Relaxed structures from a DFT study of these cases:
- rutile TiO2 with 1 N for O and 1 F for O in 16 formula units; lowest arrangement found, stress-free
- anatase TiO2 with 1 N for O and 1 F for O in 16 formula units; lowest arrangement found, stress-free
- α-PbO2-type TiO2 with 1 N for O and 1 F for O in 16 formula units; lowest arrangement found, stress-free

They can include metastable forms, forms that only their symmetry keeps from distorting, and reference structures, such as a clean host or a free molecule. Many lattices were held, and may come from another functional. Learned potentials proposed many of the starting structures, and made any amorphous part.

A crystal, started in the rutile structure (Ti16NO30F), loosely relaxed in PBEsol with the lattice free:
{"group": "Cm", "cell": {"a": 11.791, "b": 12.964, "c": 8.797, "beta": 132.06}, "sites": [["F", "2a", 0.3997, 0.5, 0.2974], ["N", "2a", 0.3438, 0.5, 0.6945], ["O", "2a", 0.0921, 0.5, 0.6893], ["O", "2a", 0.0962, 0, 0.6922], ["O", "2a", 0.1509, 0, 0.3068], ["O", "2a", 0.1516, 0.5, 0.303], ["O", "2a", 0.3481, 0, 0.6953], ["O", "2a", 0.3954, 0, 0.2966], ["O", "4b", 0.095, 0.2502, 0.192], ["O", "4b", 0.1196, 0.347, 0.4937], ["O", "4b", 0.1224, 0.1515, 0.4973], ["O", "4b", 0.1238, 0.0979, 0.9995], ["O", "4b", 0.1241, 0.4028, 0.9989], ["O", "4b", 0.1493, 0.2499, 0.8013], ["O", "4b", 0.3447, 0.2498, 0.1914], ["O", "4b", 0.3717, 0.1523, 0.4964], ["O", "4b", 0.372, 0.3477, 0.4943], ["O", "4b", 0.3726, 0.4023, 0.001], ["O", "4b", 0.3733, 0.0975, 0.9977], ["O", "4b", 0.399, 0.2508, 0.8008], ["Ti", "2a", 0.007, 0.5, 0.0088], ["Ti", "2a", 0.1274, 0.5, 0.4976], ["Ti", "2a", 0.1423, 0, 0.5179], ["Ti", "2a", 0.2346, 0.5, 0.9713], ["Ti", "2a", 0.2496, 0, 0.9946], ["Ti", "2a", 0.3649, 0, 0.4776], ["Ti", "2a", 0.3764, 0.5, 0.5187], ["Ti", "2a", 0.4941, 0.5, 0.9915], ["Ti", "4b", 0.0018, 0.2493, 0.5026], ["Ti", "4b", 0.1276, 0.2473, 0.0009], ["Ti", "4b", 0.2522, 0.2506, 0.5032], ["Ti", "4b", 0.378, 0.2508, 0.0025]]}

A crystal, started in the rutile structure (Ti16NO30F), loosely relaxed in PBEsol with the lattice free:
{"group": "Cm", "cell": {"a": 11.789, "b": 12.961, "c": 8.803, "beta": 132.02}, "sites": [["F", "2a", 0.1507, 0, 0.803], ["N", "2a", 0.1512, 0.5, 0.8039], ["O", "2a", 0.0996, 0.5, 0.2025], ["O", "2a", 0.1013, 0, 0.2026], ["O", "2a", 0.3457, 0, 0.193], ["O", "2a", 0.347, 0.5, 0.1955], ["O", "2a", 0.4017, 0, 0.8092], ["O", "2a", 0.406, 0.5, 0.8092], ["O", "4b", 0.0977, 0.251, 0.6969], ["O", "4b", 0.1248, 0.0972, 0.5031], ["O", "4b", 0.1252, 0.1515, 0.0006], ["O", "4b", 0.1252, 0.3471, 0.0034], ["O", "4b", 0.1253, 0.4021, 0.4996], ["O", "4b", 0.1526, 0.25, 0.3068], ["O", "4b", 0.3478, 0.25, 0.697], ["O", "4b", 0.3728, 0.0979, 0.4996], ["O", "4b", 0.3739, 0.1515, 0.0006], ["O", "4b", 0.3767, 0.4028, 0.503], ["O", "4b", 0.3767, 0.3471, 0.0034], ["O", "4b", 0.4025, 0.25, 0.3066], ["Ti", "2a", 0.0052, 0.5, 0.5121], ["Ti", "2a", 0.1219, 0.5, 0.9879], ["Ti", "2a", 0.1307, 0, 0.0273], ["Ti", "2a", 0.2525, 0, 0.5146], ["Ti", "2a", 0.2603, 0.5, 0.5147], ["Ti", "2a", 0.3644, 0.5, 0.9879], ["Ti", "2a", 0.3951, 0, 0.0274], ["Ti", "2a", 0.4879, 0.5, 0.4776], ["Ti", "4b", 0.1204, 0.253, 0.4943], ["Ti", "4b", 0.2447, 0.2498, 0.9913], ["Ti", "4b", 0.3705, 0.247, 0.4947], ["Ti", "4b", 0.4949, 0.25, 0.9917]]}

A crystal, started in the rutile structure (Ti16NO30F), loosely relaxed in PBEsol with the lattice free:
{"group": "Cm", "cell": {"a": 11.79, "b": 12.956, "c": 8.805, "beta": 132.01}, "sites": [["F", "2a", 0.149, 0.5, 0.8037], ["N", "2a", 0.4045, 0, 0.81], ["O", "2a", 0.0932, 0.5, 0.1994], ["O", "2a", 0.0954, 0, 0.1942], ["O", "2a", 0.1461, 0, 0.8017], ["O", "2a", 0.3408, 0, 0.1931], ["O", "2a", 0.3479, 0.5, 0.1966], ["O", "2a", 0.3993, 0.5, 0.8067], ["O", "4b", 0.0942, 0.2498, 0.6954], ["O", "4b", 0.1208, 0.1523, 0.9989], ["O", "4b", 0.1211, 0.0979, 0.4997], ["O", "4b", 0.1218, 0.4027, 0.5019], ["O", "4b", 0.125, 0.3478, 0.004], ["O", "4b", 0.1492, 0.2499, 0.3056], ["O", "4b", 0.3452, 0.2493, 0.6964], ["O", "4b", 0.3706, 0.4025, 0.4991], ["O", "4b", 0.3711, 0.3485, 0.9987], ["O", "4b", 0.3715, 0.1531, 0.0015], ["O", "4b", 0.3732, 0.0977, 0.4999], ["O", "4b", 0.3996, 0.25, 0.3057], ["Ti", "2a", 0.1185, 0, 0.9899], ["Ti", "2a", 0.1202, 0.5, 0.0175], ["Ti", "2a", 0.2487, 0.5, 0.5121], ["Ti", "2a", 0.2592, 0, 0.5227], ["Ti", "2a", 0.367, 0, 0.9851], ["Ti", "2a", 0.3912, 0.5, 0.0237], ["Ti", "2a", 0.4818, 0, 0.4722], ["Ti", "2a", 0.4904, 0.5, 0.4917], ["Ti", "4b", 0.1172, 0.2474, 0.4935], ["Ti", "4b", 0.2417, 0.2506, 0.9899], ["Ti", "4b", 0.3672, 0.2499, 0.4928], ["Ti", "4b", 0.4916, 0.2494, 0.9898]]}

A crystal, started in the rutile structure (Ti16NO30F), loosely relaxed in PBEsol with the lattice free:
{"group": "Cm", "cell": {"a": 11.782, "b": 12.959, "c": 8.804, "beta": 131.99}, "sites": [["F", "2a", 0.351, 0.5, 0.2006], ["N", "2a", 0.1534, 0.5, 0.8053], ["O", "2a", 0.0976, 0.5, 0.1952], ["O", "2a", 0.099, 0, 0.1952], ["O", "2a", 0.1551, 0, 0.8087], ["O", "2a", 0.3479, 0, 0.1946], ["O", "2a", 0.4004, 0, 0.8035], ["O", "2a", 0.4045, 0.5, 0.8035], ["O", "4b", 0.0994, 0.251, 0.6973], ["O", "4b", 0.1243, 0.0972, 0.4994], ["O", "4b", 0.1259, 0.402, 0.4976], ["O", "4b", 0.1267, 0.1523, 0.0013], ["O", "4b", 0.1274, 0.3479, 0.0043], ["O", "4b", 0.1538, 0.25, 0.3064], ["O", "4b", 0.3493, 0.25, 0.697], ["O", "4b", 0.3731, 0.098, 0.4976], ["O", "4b", 0.3759, 0.1523, 0.0013], ["O", "4b", 0.3764, 0.4028, 0.4994], ["O", "4b", 0.3783, 0.3479, 0.0043], ["O", "4b", 0.404, 0.2498, 0.3067], ["Ti", "2a", 0.0099, 0.5, 0.5185], ["Ti", "2a", 0.0149, 0, 0.5285], ["Ti", "2a", 0.1091, 0.5, 0.9751], ["Ti", "2a", 0.133, 0, 0.014], ["Ti", "2a", 0.2414, 0, 0.4882], ["Ti", "2a", 0.2481, 0.5, 0.4881], ["Ti", "2a", 0.3674, 0.5, 0.9751], ["Ti", "2a", 0.3823, 0, 0.0141], ["Ti", "4b", 0.1223, 0.2528, 0.4942], ["Ti", "4b", 0.2468, 0.2512, 0.9919], ["Ti", "4b", 0.3721, 0.2472, 0.4941], ["Ti", "4b", 0.4969, 0.25, 0.992]]}

A crystal, started in the rutile structure (Ti16NO30F), relaxed in PBEsol with the lattice free:
{"group": "Fmm2", "cell": {"a": 11.787, "b": 12.955, "c": 13.084}, "sites": [["F", "4a", 0, 0, 0.9738], ["N", "4a", 0, 0, 0.2815], ["O", "4a", 0, 0, 0.4763], ["O", "4a", 0, 0, 0.7794], ["O", "8b", 0.25, 0.25, 0.0295], ["O", "8b", 0.25, 0.25, 0.2247], ["O", "8c", 0, 0.2494, 0.2249], ["O", "8c", 0, 0.2499, 0.5296], ["O", "8d", 0.2461, 0, 0.9732], ["O", "8d", 0.2496, 0, 0.2776], ["O", "16e", 0.1243, 0.1515, 0.8765], ["O", "16e", 0.1251, 0.0977, 0.1252], ["O", "16e", 0.1252, 0.0975, 0.6262], ["O", "16e", 0.1258, 0.153, 0.3785], ["Ti", "4a", 0, 0, 0.1404], ["Ti", "4a", 0, 0, 0.6287], ["Ti", "8b", 0.25, 0.25, 0.3723], ["Ti", "8c", 0, 0.2497, 0.8723], ["Ti", "8d", 0.1197, 0, 0.377], ["Ti", "8d", 0.1333, 0, 0.8659], ["Ti", "8d", 0.2483, 0, 0.1169], ["Ti", "16e", 0.125, 0.2499, 0.1235]]}

A crystal, started in the rutile structure (Ti16NO30F), relaxed in r2SCAN+rVV10 with the lattice free:
{"group": "Fmm2", "cell": {"a": 11.832, "b": 12.939, "c": 13.048}, "sites": [["F", "4a", 0, 0, 0.9729], ["N", "4a", 0, 0, 0.2802], ["O", "4a", 0, 0, 0.4753], ["O", "4a", 0, 0, 0.7784], ["O", "8b", 0.25, 0.25, 0.0285], ["O", "8b", 0.25, 0.25, 0.2241], ["O", "8c", 0, 0.2495, 0.2241], ["O", "8c", 0, 0.2498, 0.5286], ["O", "8d", 0.2463, 0, 0.9722], ["O", "8d", 0.2496, 0, 0.2765], ["O", "16e", 0.1243, 0.1513, 0.8761], ["O", "16e", 0.1251, 0.0976, 0.6254], ["O", "16e", 0.1252, 0.0978, 0.1241], ["O", "16e", 0.1257, 0.153, 0.3776], ["Ti", "4a", 0, 0, 0.1391], ["Ti", "4a", 0, 0, 0.6271], ["Ti", "8b", 0.25, 0.25, 0.378], ["Ti", "8c", 0, 0.2496, 0.8781], ["Ti", "8d", 0.1198, 0, 0.3755], ["Ti", "8d", 0.1332, 0, 0.8648], ["Ti", "8d", 0.2482, 0, 0.1161], ["Ti", "16e", 0.125, 0.25, 0.6272]]}

A crystal, started in the rutile structure (Ti16NO30F), relaxed in LDA with the lattice free:
{"group": "Fmm2", "cell": {"a": 11.706, "b": 12.847, "c": 12.946}, "sites": [["F", "4a", 0, 0, 0.9732], ["N", "4a", 0, 0, 0.2802], ["O", "4a", 0, 0, 0.4759], ["O", "4a", 0, 0, 0.7786], ["O", "8b", 0.25, 0.25, 0.0285], ["O", "8b", 0.25, 0.25, 0.2245], ["O", "8c", 0, 0.2494, 0.2246], ["O", "8c", 0, 0.2496, 0.5286], ["O", "8d", 0.2462, 0, 0.9725], ["O", "8d", 0.2493, 0, 0.2762], ["O", "16e", 0.1242, 0.1512, 0.8762], ["O", "16e", 0.1251, 0.098, 0.1241], ["O", "16e", 0.1252, 0.0977, 0.6256], ["O", "16e", 0.1258, 0.1528, 0.3778], ["Ti", "4a", 0, 0, 0.1387], ["Ti", "4a", 0, 0, 0.6277], ["Ti", "8b", 0.25, 0.25, 0.3765], ["Ti", "8c", 0, 0.2498, 0.8765], ["Ti", "8d", 0.12, 0, 0.3761], ["Ti", "8d", 0.1332, 0, 0.8655], ["Ti", "8d", 0.2486, 0, 0.1172], ["Ti", "16e", 0.125, 0.2498, 0.1262]]}

A crystal, started in the columbite structure (1 F, 1 N, 30 O and 16 Ti atoms), loosely relaxed in PBEsol with the lattice free:
48
Lattice="4.5358 5.494 0.0127 4.5524 -5.5078 0.0009 -0.0147 -0.0106 -9.7906" pbc="T T T"
O 3.294 -3.447 -9.355
O 3.486 -0.686 -9.36
O 8.042 -0.69 -9.384
O 3.283 2.064 -9.378
Ti 4.581 -4.57 -8.651
Ti 2.238 -1.82 -8.564
Ti 6.784 -1.815 -8.585
Ti 4.539 0.921 -8.571
O 5.76 -3.449 -7.73
O 1.021 -0.677 -7.729
O 5.567 -0.691 -7.722
O 5.751 2.066 -7.696
O 8.022 0.582 -6.956
O 3.266 -2.14 -6.908
O 3.487 0.612 -6.924
O 3.282 3.374 -6.933
Ti 4.399 4.609 -6.168
Ti 4.503 -0.997 -6.101
Ti 2.252 1.743 -6.12
Ti 6.832 1.718 -6.142
O 5.765 -2.13 -5.285
O 1.016 0.617 -5.289
O 5.579 0.639 -5.288
F 5.705 3.369 -5.308
O 3.285 -3.434 -4.523
O 3.516 -0.679 -4.489
O 8.038 -0.696 -4.506
O 3.302 2.063 -4.502
Ti 4.548 -4.57 -3.653
Ti 6.774 -1.831 -3.671
Ti 4.525 0.927 -3.684
Ti 2.373 -1.864 -3.51
O 5.788 -3.437 -2.849
O 1.018 -0.666 -2.848
O 5.596 -0.676 -2.841
O 5.774 2.069 -2.846
O 3.3 3.364 -2.054
N 3.324 -2.146 -1.998
O 3.514 0.64 -2.039
O 8.049 0.587 -2.035
Ti 4.549 -0.962 -1.2
Ti 2.311 1.794 -1.225
Ti 6.853 1.784 -1.23
Ti 4.544 4.497 -1.243
O 5.795 -2.129 -0.382
O 1.05 0.632 -0.415
O 5.572 0.649 -0.354
O 5.755 3.38 -0.353

A crystal, started in the columbite structure (1 F, 1 N, 30 O and 16 Ti atoms), relaxed in PBEsol with the lattice free:
48
Lattice="4.5625 5.5214 -0.0001 4.5238 -5.4892 -0.0022 0.0024 -0.0019 -9.783" pbc="T T T"
O 3.3 -3.403 -9.394
F 3.48 -0.668 -9.422
O 8.046 -0.63 -9.395
O 3.298 2.1 -9.39
Ti 4.539 -4.538 -8.565
Ti 6.82 -1.769 -8.582
Ti 2.125 -1.984 -8.459
Ti 4.595 1.001 -8.521
O 5.548 -0.64 -7.764
O 5.755 -3.377 -7.744
O 1.027 -0.622 -7.734
N 5.753 2.148 -7.682
O 3.31 -2.095 -6.925
O 3.492 0.649 -6.947
O 8.056 0.673 -6.942
O 3.305 3.423 -6.95
Ti 4.529 -0.946 -6.123
Ti 2.247 1.786 -6.143
Ti 6.838 1.799 -6.086
Ti 4.565 4.541 -6.139
O 5.774 -2.078 -5.302
O 1.045 0.658 -5.29
O 5.584 0.66 -5.272
O 5.792 3.438 -5.252
O 3.315 -3.378 -4.462
O 3.506 -0.63 -4.493
O 8.05 -0.622 -4.51
O 3.316 2.118 -4.509
Ti 4.552 -4.519 -3.658
Ti 2.285 -1.775 -3.672
Ti 6.872 -1.798 -3.717
Ti 4.562 0.997 -3.687
O 5.595 -0.644 -2.868
O 5.774 -3.388 -2.846
O 1.04 -0.646 -2.84
O 5.784 2.114 -2.841
O 8.051 0.681 -2.051
O 3.331 3.414 -2.065
O 3.312 -2.089 -2.04
O 3.525 0.652 -2.043
Ti 4.604 -0.95 -1.343
Ti 2.287 1.793 -1.214
Ti 6.811 1.806 -1.219
Ti 4.561 4.561 -1.234
O 5.769 -2.07 -0.417
O 1.048 0.654 -0.399
O 5.575 0.657 -0.402
O 5.789 3.431 -0.413

A crystal, started in the columbite structure (1 F, 1 N, 30 O and 16 Ti atoms), loosely relaxed in r2SCAN+rVV10 with the lattice free:
48
Lattice="4.5573 5.5209 -0.0008 4.5231 -5.4924 -0.0031 0.0043 -0.0021 -9.7956" pbc="T T T"
O 3.309 -3.398 -9.411
F 3.477 -0.665 -9.436
O 8.04 -0.631 -9.41
O 3.3 2.102 -9.406
Ti 4.539 -4.54 -8.578
Ti 6.817 -1.772 -8.592
Ti 2.126 -1.977 -8.474
Ti 4.596 1.002 -8.533
O 5.751 -3.378 -7.752
O 5.547 -0.641 -7.774
O 1.033 -0.619 -7.738
N 5.751 2.15 -7.697
O 3.487 0.643 -6.96
O 8.049 0.665 -6.955
O 3.305 3.42 -6.959
O 3.315 -2.102 -6.938
Ti 2.249 1.783 -6.151
Ti 4.526 -0.951 -6.131
Ti 6.832 1.795 -6.097
Ti 4.56 4.543 -6.145
O 5.767 -2.087 -5.306
O 1.047 0.654 -5.293
O 5.583 0.654 -5.279
O 5.784 3.432 -5.26
O 3.318 -3.376 -4.471
O 3.501 -0.628 -4.502
O 8.041 -0.621 -4.517
O 3.318 2.122 -4.517
Ti 4.55 -4.519 -3.664
Ti 2.282 -1.775 -3.677
Ti 6.865 -1.8 -3.722
Ti 4.558 0.996 -3.693
O 5.595 -0.641 -2.868
O 5.768 -3.386 -2.849
O 1.043 -0.642 -2.841
O 5.778 2.116 -2.845
O 8.044 0.674 -2.056
O 3.33 3.409 -2.069
O 3.314 -2.092 -2.046
O 3.518 0.647 -2.05
Ti 4.605 -0.954 -1.342
Ti 2.287 1.79 -1.216
Ti 6.809 1.803 -1.223
Ti 4.557 4.558 -1.237
O 5.76 -2.079 -0.415
O 1.053 0.647 -0.396
O 5.575 0.651 -0.404
O 5.781 3.423 -0.413

A crystal, started in the columbite structure (1 F, 1 N, 30 O and 16 Ti atoms), loosely relaxed in LDA with the lattice free:
48
Lattice="4.5221 5.4644 0.0001 4.4908 -5.4384 -0.0002 0.0002 -0.0003 -9.714" pbc="T T T"
F 3.449 -0.662 -9.352
O 3.274 -3.364 -9.327
O 7.98 -0.624 -9.324
O 3.267 2.079 -9.322
Ti 4.502 -4.501 -8.503
Ti 6.761 -1.763 -8.517
Ti 4.552 0.984 -8.462
Ti 2.114 -1.962 -8.403
O 5.71 -3.342 -7.689
O 1.022 -0.61 -7.682
O 5.501 -0.636 -7.71
N 5.699 2.126 -7.625
O 3.283 -2.08 -6.874
O 3.461 0.636 -6.898
O 7.99 0.658 -6.892
O 3.274 3.385 -6.898
Ti 4.493 -0.931 -6.077
Ti 2.229 1.776 -6.1
Ti 4.528 4.501 -6.095
Ti 6.78 1.787 -6.044
O 5.728 -2.064 -5.263
O 1.034 0.647 -5.255
O 5.537 0.646 -5.236
O 5.742 3.397 -5.214
O 3.479 -0.623 -4.458
O 7.987 -0.617 -4.475
O 3.287 2.096 -4.479
O 3.289 -3.344 -4.428
Ti 6.812 -1.791 -3.686
Ti 4.521 0.977 -3.662
Ti 4.514 -4.487 -3.633
Ti 2.265 -1.767 -3.641
O 5.73 -3.354 -2.828
O 1.031 -0.637 -2.82
O 5.55 -0.637 -2.848
O 5.737 2.093 -2.821
O 3.285 -2.074 -2.02
O 3.496 0.641 -2.027
O 7.985 0.667 -2.035
O 3.3 3.375 -2.048
Ti 4.567 -0.936 -1.327
Ti 2.267 1.783 -1.21
Ti 6.755 1.793 -1.209
Ti 4.522 4.522 -1.223
O 5.723 -2.056 -0.413
O 1.038 0.645 -0.399
O 5.526 0.643 -0.399
O 5.742 3.392 -0.41
